Relaxed structures: amorphous Zn52Ge30W12Al6 oxide

A learned potential made each cell by melting and quenching, and DFT then relaxed it at 0 K.

A cell of the glass, with its volume free (Al2Ge12O63W5Zn21), relaxed in r2SCAN+rVV10:
103
Lattice="10.8057 0 0 0 10.8057 0 0 0 10.8057" pbc="T T T"
O 2.507 10.767 0.212
Al 4.262 4.782 0.41
O 8.185 5.335 0.385
O 9.155 7.793 0.391
Ge 9.683 1.882 0.484
O 5.323 0.405 0.644
Zn 0.308 4.494 0.697
W 6.133 9.671 0.811
O 5.927 4.154 0.935
Zn 2.688 7.082 0.929
O 3.607 3.114 1.039
Zn 9.634 9.691 0.959
O 4.379 6.245 1.461
O 9.444 3.339 1.608
W 7.546 3.791 1.611
O 7.715 10.132 1.607
Ge 8.623 6.587 1.746
O 7.009 7.386 1.712
O 0.473 8.992 1.66
O 4.864 8.739 1.752
O 9.996 0.828 1.918
Zn 1.863 10.262 1.922
O 10.39 6.05 1.956
Ge 2.794 2.807 2.534
O 1.222 3.661 2.474
Ge 5.507 7.222 2.616
O 7.08 2.367 2.666
O 1.888 6.689 2.686
Al 0.329 7.661 2.769
O 2.079 1.195 2.86
O 7.891 5.074 2.894
Zn 8.32 0.769 3.073
Zn 0.196 1.987 3.307
O 9.261 7.631 3.375
O 2.964 9.492 3.36
Zn 0.583 5.158 3.536
O 3.905 2.809 3.895
Zn 3.271 6.046 3.93
O 5.179 6 3.87
O 6.037 8.41 4.128
Zn 5.815 2.304 4.232
O 5.37 0.399 4.326
O 9.354 2.127 4.311
Zn 3.45 0.864 4.444
O 0.808 8.348 4.389
Zn 8.675 3.894 4.618
O 8.05 10.591 4.719
O 9.936 5.314 4.873
O 1.96 5.128 5.042
Ge 9.101 6.879 5.001
W 2.444 8.922 4.977
Ge 6.431 9.931 4.958
O 1.034 2.443 5.159
O 6.96 3.475 5.303
O 3.592 7.585 5.269
Zn 5.637 6.956 5.576
Zn 9.357 0.95 5.816
O 7.58 6.699 5.809
O 2.793 10.511 5.815
W 1.746 3.69 6.183
O 10.706 10.386 6.161
O 9.872 7.791 6.308
O 3.258 2.965 6.644
O 6.463 9.449 6.667
O 5.196 4.933 6.776
O 5.563 1.84 6.886
Ge 6.155 3.459 6.852
O 1.7 8.38 6.89
Zn 7.727 8.017 7.342
W 0.087 9.036 7.296
O 5.142 7.368 7.586
O 9.581 1.443 7.749
O 0.719 3.711 7.663
Zn 3.946 1.457 7.894
O 2.692 5.509 7.949
Ge 4.401 5.868 8.067
O 8.977 9.453 8.1
Zn 5.263 9.23 8.196
O 7.162 3.647 8.373
O 3.792 10.345 8.602
Ge 8.74 0.242 8.708
Zn 0.574 1.659 8.671
O 8.161 6.689 8.724
O 0.926 10.273 8.661
O 7.055 0.638 8.909
O 10.798 7.826 8.852
O 2.449 2.016 9.071
Zn 1.572 6.566 9.181
Zn 2.101 3.882 9.277
Ge 6.672 2.263 9.443
O 4.988 2.472 9.593
O 5.056 5.386 9.642
Zn 7 5.441 9.599
Ge 2.411 9.795 9.566
Ge 9.588 6.862 9.733
O 10.751 5.568 9.918
O 2.567 8.087 10.042
O 6.27 9.003 9.976
O 9.475 0.309 10.321
O 0.167 2.647 10.412
Zn 3.673 1.486 10.671
O 2.503 5.166 10.701
O 7.863 2.506 10.792

A cell of the glass, with its volume free (Al2Ge12O62W5Zn20), relaxed in r2SCAN+rVV10:
101
Lattice="11.1388 0 0 0 11.1388 0 0 0 11.1388" pbc="T T T"
Zn 5.329 2.518 0.107
Zn 1.548 7.283 0.52
O 7.873 4.185 0.808
O 3.14 0.357 0.92
O 0.975 4.668 0.931
O 7.425 6.711 0.919
O 9.094 8.713 0.897
Ge 2.698 4.107 1.007
O 3.326 5.794 1.028
O 2.171 8.996 1.003
Zn 1.205 10.578 1.127
Zn 7.103 8.566 1.259
Zn 3.92 9.339 1.614
O 6.86 10.313 1.843
O 5.573 2.024 1.866
O 5.187 7.905 1.858
O 0.467 0.819 2.15
W 7.531 5.51 2.192
Ge 4.434 6.406 2.26
Zn 3.895 1.467 2.443
O 2.786 3.145 2.444
O 5.693 5.16 2.365
O 9.582 5.558 2.384
O 0.986 6.912 2.408
W 0.19 5.222 2.546
O 8.949 1.702 2.746
Ge 10.136 0.456 3.027
Zn 7.057 2.051 2.96
O 0.083 3.479 3.113
O 9.83 9.937 3.146
O 4.666 10.168 3.338
Zn 1.382 2.082 3.539
Ge 6.486 10.324 3.522
O 7.554 6.692 3.588
O 7.635 3.899 3.739
O 3.441 6.564 3.676
O 2.194 9.05 3.924
O 2.83 0.836 4.025
Zn 9.568 3.096 3.992
O 0.927 5.47 4.288
O 6.775 0.683 4.413
Ge 3.278 10.336 4.429
W 1.767 7.261 4.458
O 10.73 1.222 4.642
O 7.285 9.192 4.594
Zn 9.545 9.025 4.729
O 0.097 7.825 4.992
Al 7.117 7.464 5.207
O 4.078 4.311 5.441
O 9.527 4.56 5.448
Ge 7.722 4.385 5.502
O 5.304 7.841 5.534
O 1.43 2.985 5.719
O 6.787 5.782 5.867
O 2.514 6.96 6.014
O 8.759 7.707 6.011
Zn 4.557 6.092 6.064
Zn 10.224 6.44 6.097
O 3.669 10.025 6.081
Zn 7.441 0.172 6.178
Ge 10.633 0.645 6.324
O 9.396 10.503 6.259
W 3.053 3.284 6.467
O 7.486 3.065 6.586
O 3.896 1.758 6.849
Zn 11.06 3.876 6.773
Ge 5.143 8.952 6.924
O 0.944 0.033 7.04
O 10.157 2.153 7.154
O 5.945 10.481 7.164
Zn 2.924 0.168 7.311
O 0.065 5.602 7.477
Zn 9.111 8.863 7.563
O 6.577 8.024 7.768
Al 8.525 2.42 7.868
O 7.905 0.825 8.02
O 2.739 4.081 8.011
O 5.014 5.617 7.954
O 3.853 8.554 8.063
O 10.947 8.581 8.401
Ge 6.268 6.599 8.721
Zn 0.78 6.858 8.68
Zn 6.278 0.387 8.758
Zn 0.823 10.146 8.767
O 2.506 11.031 9.186
O 8.798 3.303 9.326
Zn 4.239 4.467 9.31
O 7.735 5.856 9.33
O 8.566 8.968 9.408
Ge 3.9 7.989 9.712
O 2.384 7.131 9.842
O 6.018 3.704 9.927
O 5.053 0.952 10.008
Ge 7.659 4.28 10.166
O 5.29 7.005 10.17
W 9.967 8.716 10.519
Ge 3.697 11.087 10.459
O 10.917 7.15 10.628
O 4.409 9.451 10.635
O 11.071 10.183 10.642
O 3.466 3.406 10.767

A cell of the glass, with its volume free (Al2Ge12O63W5Zn21), relaxed in r2SCAN+rVV10:
103
Lattice="10.8665 0 0 0 10.8665 0 0 0 10.8665" pbc="T T T"
O 8.18 9.321 0.028
O 10.531 10.742 0.006
O 10.776 5.402 0.091
O 1.735 1.421 0.24
Zn 8.283 2.116 0.39
Zn 8.687 5.015 0.372
Ge 2.479 10.691 0.525
O 2.799 4.97 0.754
O 3.238 7.572 0.774
O 6.897 0.934 1.343
O 4.022 10.796 1.281
Ge 1.173 5.117 1.361
Zn 4.689 8.841 1.627
O 9.566 1.356 1.737
O 8.979 3.708 1.705
O 1.387 9.861 1.673
Ge 10.669 10.79 1.822
O 0.924 3.491 1.934
O 6.657 8.119 1.911
Zn 7.664 9.861 1.892
O 6.173 3.183 2.423
Zn 1.823 8.029 2.368
Ge 10.303 2.773 2.529
O 0.808 6.334 2.573
O 9.537 9.687 2.634
O 8.341 5.94 3.032
O 0.577 1.127 3.108
W 6.398 1.411 3.191
Zn 7.814 4.055 3.287
Ge 6.993 7.048 3.278
O 3.603 8.409 3.306
O 6.312 10.405 3.352
Zn 4.939 4.151 3.518
O 5.521 6.119 3.485
Zn 10.14 5.702 3.719
O 4.891 1.65 4.123
O 9.86 3.519 4.088
O 7.83 1.677 4.214
O 1.124 8.913 4.23
O 3.285 4.657 4.252
Zn 3.784 6.516 4.316
Zn 9.977 9.366 4.413
O 7.447 8.053 4.646
Ge 1.203 1.026 4.76
Ge 2.907 9.152 4.8
O 2.687 0.104 4.938
O 6.659 4.076 4.959
Zn 6.156 9.452 5.018
O 1.507 2.611 5.277
O 10.49 6.194 5.499
O 10.616 0.467 5.65
Zn 9.411 2.31 5.591
Al 2.636 3.889 5.709
O 2.714 7.514 5.69
O 4.444 9.335 5.827
Zn 4.174 1.24 5.935
Zn 0.769 7.711 5.906
O 9.893 8.816 6.207
W 6.415 4.957 6.506
O 4.981 6.024 6.474
O 3.964 3.139 6.568
O 1.668 4.914 6.749
O 7.796 6.036 6.656
Zn 8.194 7.937 6.695
O 7.238 9.704 6.69
O 5.951 1.154 6.816
Ge 10.825 5.074 6.827
O 9.749 3.722 6.962
Zn 4.19 7.759 7.008
Al 10.571 10.245 7.148
O 8.619 1.523 7.231
O 1.33 9.375 7.239
W 7.277 0.394 7.647
O 3.495 0.601 7.742
O 6.596 3.806 7.862
O 10.254 6.094 8.194
Zn 3.578 2.557 8.339
Ge 2.233 10.462 8.287
O 0.713 0.621 8.366
O 9.288 10.073 8.396
Zn 8.7 3.28 8.543
O 7.055 7.889 8.654
O 4.096 7.645 8.863
O 1.825 3.103 9.18
O 6.923 0.585 9.383
O 1.929 6.404 9.437
O 4.241 4.856 9.519
Ge 0.223 6.549 9.633
Ge 0.657 1.888 9.662
Zn 5.819 3.712 9.778
O 9.914 2.432 9.902
O 2.522 9.811 9.876
Ge 9.651 9.518 10.011
O 4.57 2.214 10.113
O 10.784 8.19 10.067
O 7.665 3.66 10.199
W 3.664 6.493 10.156
W 6.839 7.842 10.403
O 5.667 9.279 10.745
Zn 5.456 0.486 10.771
Zn 3.043 3.209 10.825
O 5.554 6.563 10.792
O 8.249 6.754 10.841

A cell of the glass, with its volume free (Al4Ge11O60W4Zn20), relaxed in r2SCAN+rVV10:
99
Lattice="10.8021 0 0 0 10.8021 0 0 0 10.8021" pbc="T T T"
Zn 5.944 9.07 0.043
Al 10.512 10.588 0.004
O 2.683 2.275 0.058
O 1.497 0.04 0.209
O 9.852 1.441 0.404
O 7.756 8.214 0.378
Ge 6.996 3.87 0.662
O 5.014 7.541 0.703
Zn 0.095 5.816 1.017
O 1.649 7.315 1.059
Zn 5.331 1.171 1.449
O 3.529 4.681 1.352
Zn 3.491 6.721 1.398
Zn 6.676 7.047 1.553
O 10.157 9.917 1.613
Zn 1.913 1.351 1.694
O 6.209 10.267 1.73
O 7.063 5.202 1.818
O 6.554 2.692 1.914
O 0.681 4.245 1.966
Zn 9.633 2.25 2.076
O 9.851 7.014 2.19
Zn 0.492 8.276 2.278
O 3.735 1.455 2.589
Zn 3.833 3.438 2.817
O 0.653 1.923 3.007
O 8.829 3.671 3.07
O 3.038 6.709 3.341
Ge 6.62 9.684 3.328
Ge 9.661 10.212 3.252
O 6.107 7.963 3.398
O 8.967 0.977 3.489
W 7.075 4.068 3.619
W 0.798 3.732 3.709
O 5.306 4.26 3.67
O 8.284 9.228 3.747
Zn 9.404 6.504 3.887
O 0.323 9.478 3.939
Zn 3.901 0.354 4.202
O 2.486 3.732 4.199
O 0.304 5.459 4.222
O 3.437 9.256 4.227
O 7.541 5.701 4.452
O 5.865 10.782 4.5
W 3.417 7.571 4.813
O 7.109 2.787 4.917
Al 6.46 7.054 4.874
Zn 9.037 2.12 5.036
O 10.582 3.181 5.261
O 4.856 6.578 5.346
O 3.026 1.215 5.73
O 9.751 7.193 5.718
Zn 0.368 8.695 5.662
O 1.906 7.268 5.803
Zn 6.492 1.123 5.947
Zn 0.391 5.89 6.045
O 7.081 8.028 6.165
O 8.34 1.135 6.614
O 9.655 9.496 6.743
O 0.305 1.085 6.802
Al 8.691 8.023 6.834
O 4.154 8.613 6.799
Ge 1.977 0.493 6.905
O 1.626 9.564 7.035
Zn 3.721 2.67 7.134
O 5.077 4.077 7.143
Zn 0.292 3.181 7.174
O 2.13 3.881 7.299
Ge 9.619 0.281 7.398
O 5.371 1.307 7.516
Zn 5.922 8.365 7.696
O 0.15 5.349 7.806
Ge 2.859 8.53 7.918
O 7.413 4.922 8.339
O 2.615 1.213 8.356
O 9.688 3.006 8.516
Ge 1.853 5.217 8.502
O 5.332 6.691 8.497
O 8.393 7.694 8.486
W 5.655 4.953 8.581
O 2.125 7.062 8.597
Zn 9.302 4.921 8.966
O 6.264 9.75 9.01
O 9.599 0.37 9.14
Ge 5.91 0.668 9.05
O 3.591 4.749 9.259
O 2.965 9.467 9.411
O 7.207 1.593 9.806
Ge 8.939 2.075 9.806
Al 2.879 0.564 9.978
Ge 9.06 7.795 10.103
O 10.48 8.913 10.066
O 1.297 4.72 10.156
O 5.725 4.087 10.286
O 9.724 6.198 10.319
Zn 1.574 8.369 10.325
O 4.674 0.694 10.355
Ge 2.837 4 10.727
O 8.563 3.635 10.754

A cell of the glass, with its volume free (Al2Ge12O63W5Zn21), relaxed in r2SCAN+rVV10:
103
Lattice="10.9629 0 0 0 10.9629 0 0 0 10.9629" pbc="T T T"
Zn 8.252 7.422 0.065
O 0.331 0.048 0.607
Ge 6.016 3.683 0.577
Ge 1.945 10.03 0.583
O 7.786 3.58 0.668
Zn 3.638 1.581 0.847
O 5.473 2.064 0.782
O 1.73 5.595 0.948
Zn 10.856 6.09 1.04
Ge 6.678 9.915 1.198
O 1.831 2.597 1.393
O 9.043 6.27 1.464
O 7.145 8.258 1.484
O 7.996 0.056 1.589
Zn 3.548 5.971 1.68
O 5.222 4.652 1.906
Zn 9.874 10.499 1.877
O 5.119 10.206 1.959
Zn 8.737 4.481 2.155
O 2.292 9.93 2.251
O 10.772 4.313 2.533
Zn 7.928 1.626 2.71
O 10.07 8.766 2.684
Zn 8.48 7.637 2.835
O 3.86 1.677 2.948
W 1.339 3.436 2.876
Ge 4.847 0.303 3.348
O 9.874 0.974 3.258
O 4.033 6.895 3.287
Zn 3.245 8.657 3.306
Zn 4.687 3.319 3.38
O 8.048 3.331 3.43
O 2.774 4.444 3.396
Zn 5.696 5.897 3.457
O 1.583 7.551 3.767
O 6.412 0.895 3.888
O 7.272 6.816 4.051
Ge 0.152 8.445 4.064
O 1.184 2.27 4.183
O 3.929 10.253 4.487
Zn 2.539 6.054 4.554
O 5.644 4.295 4.674
Ge 10.202 0.455 4.873
O 10.034 7.279 4.871
O 0.364 9.974 4.939
O 6.484 9.436 4.997
Zn 7.501 3.714 5.188
Al 6.986 0.158 5.423
O 0.713 4.818 5.426
Ge 6.654 7.778 5.396
O 8.715 10.639 5.459
O 5.158 6.994 5.824
Ge 10.32 5.823 5.851
O 8.817 4.913 6.048
Zn 0.924 2.942 6.073
O 2.895 8.631 6.061
O 7.246 1.918 6.248
O 10.856 1.288 6.268
Zn 5.05 5.033 6.349
Ge 4.04 10.153 6.313
O 5.425 0.393 6.399
O 3.093 5.812 6.425
O 7.752 7.657 6.778
Zn 9.009 9.198 6.838
Zn 0.846 10.531 7.033
O 2.724 0.021 7.179
O 4.946 3.298 7.286
W 3.551 7.392 7.258
O 6.765 5.115 7.352
O 2.266 2.612 7.474
O 10.077 6.465 7.493
O 4.779 9.017 7.507
W 5.959 1.923 7.628
O 10.612 9.331 7.789
W 8.289 5.793 7.94
O 7.654 10.073 8.064
Zn 6.436 8.434 8.378
O 4.882 6.782 8.461
O 2.291 7.602 8.528
O 4.59 1.041 8.658
W 2.777 1.441 8.704
O 0.993 0.712 8.945
O 7.019 2.256 8.99
O 8.889 4.518 8.981
O 7.682 7.022 9.238
Zn 10.789 8.249 9.3
O 2.662 5.222 9.487
Ge 8.256 10.308 9.684
Al 4.356 5.727 9.781
O 9.17 0.887 9.876
O 2.881 2.619 10.042
Zn 8.613 2.929 10.014
O 5.573 4.596 10.14
O 0.208 6.517 10.077
Ge 10.89 1.17 10.264
Ge 2.007 6.795 10.298
O 10.776 2.894 10.44
O 9.273 9.077 10.433
O 6.623 10.083 10.399
Zn 1.498 3.985 10.516
O 2.984 0.135 10.628
O 1.426 8.551 10.781
O 3.77 6.964 10.95

A cell of the glass, with its volume free (Al2Ge12O62W5Zn20), relaxed in r2SCAN+rVV10:
101
Lattice="10.7819 0 0 0 10.7819 0 0 0 10.7819" pbc="T T T"
O 5.566 7.141 0.147
O 9.594 3.873 0.255
O 8.483 9.124 0.573
Zn 5.874 2.887 0.755
Al 9.803 2.317 0.926
Zn 8.345 5.12 0.899
O 0.931 5.493 0.915
Ge 2.499 6.194 0.891
O 3.76 10.337 1.101
O 3.85 5.121 1.156
Zn 7.666 0.209 1.347
O 6.492 4.6 1.373
O 5.839 1.033 1.517
Ge 5.39 5.967 1.455
O 1.011 10.703 1.571
O 7.879 6.902 1.704
O 2.807 7.664 1.759
O 0.471 2.576 1.952
O 8.483 1.983 2.087
O 10.62 7.805 2.189
Zn 1.418 8.915 2.211
W 8.932 8.227 2.382
Zn 0.311 4.562 2.532
Ge 1.308 1.228 2.701
Zn 4.387 0.428 2.812
O 8.704 10.03 2.792
O 5.33 6.747 3.009
O 9.226 4.487 3.098
O 2.893 1.573 3.308
O 1.911 5.222 3.464
Zn 3.738 7.839 3.535
Ge 8.348 3.052 3.558
O 4.99 9.49 3.697
O 6.63 3.205 3.998
O 2.104 9.19 4.019
O 8.605 7.664 4.103
O 0.382 0.764 4.181
Zn 6.744 7.042 4.258
Zn 9.179 10.78 4.535
O 7.28 0.026 4.94
O 8.988 2.154 4.981
O 3.986 3.956 5.063
Ge 1.191 10.163 5.134
O 4.78 0.906 5.172
Ge 5.699 4.124 5.246
O 3.251 6.826 5.184
Zn 3.165 2.089 5.341
W 1.995 5.239 5.265
W 5.603 10.048 5.351
O 1.4 3.477 5.456
O 6.377 5.675 5.529
O 10.386 9.472 5.502
O 0.531 6.197 5.564
Zn 9.876 7.618 5.723
O 6.38 8.366 5.724
Zn 10.75 2.306 5.926
O 2.072 0.384 6.224
Zn 7.248 1.571 6.166
O 4.133 9.345 6.423
O 6.329 3.25 6.738
Al 3.449 7.749 6.654
O 8.65 6.729 6.89
Zn 6.673 6.996 7.12
O 2.549 5.32 7.171
O 6.201 0.083 7.253
O 3.394 2.315 7.383
O 0.04 1.559 7.65
O 2.088 8.33 7.641
Zn 3.021 10.405 7.758
O 8.109 2.018 7.909
O 4.483 6.961 7.9
O 9.032 4.456 8.216
W 7.319 3.852 8.338
O 6.55 5.439 8.378
Ge 9.419 6.375 8.423
O 10.186 8.119 8.45
O 8.808 10.339 8.533
Ge 3.554 5.567 8.551
Ge 7.03 10.128 8.566
Ge 9.493 1.231 8.654
O 0.401 5.947 8.709
O 6.747 8.403 8.714
Ge 1.094 7.646 8.928
W 3.058 2.471 9.085
O 4.226 4.147 9.231
O 2.263 0.816 9.314
O 4.254 9.958 9.355
O 1.653 3.456 9.496
Zn 4.787 8.144 9.49
O 2.677 6.614 9.823
O 7.002 3.2 9.942
O 8.715 6.381 10.033
Zn 9.855 9.325 10.009
Zn 0.249 4.59 10.079
O 6.649 0.033 10.175
O 4.442 1.929 10.328
O 1.011 8.789 10.316
O 9.761 1.132 10.406
Zn 7.392 7.678 10.479
Ge 4.935 0.229 10.748
Zn 2.162 10.295 10.753
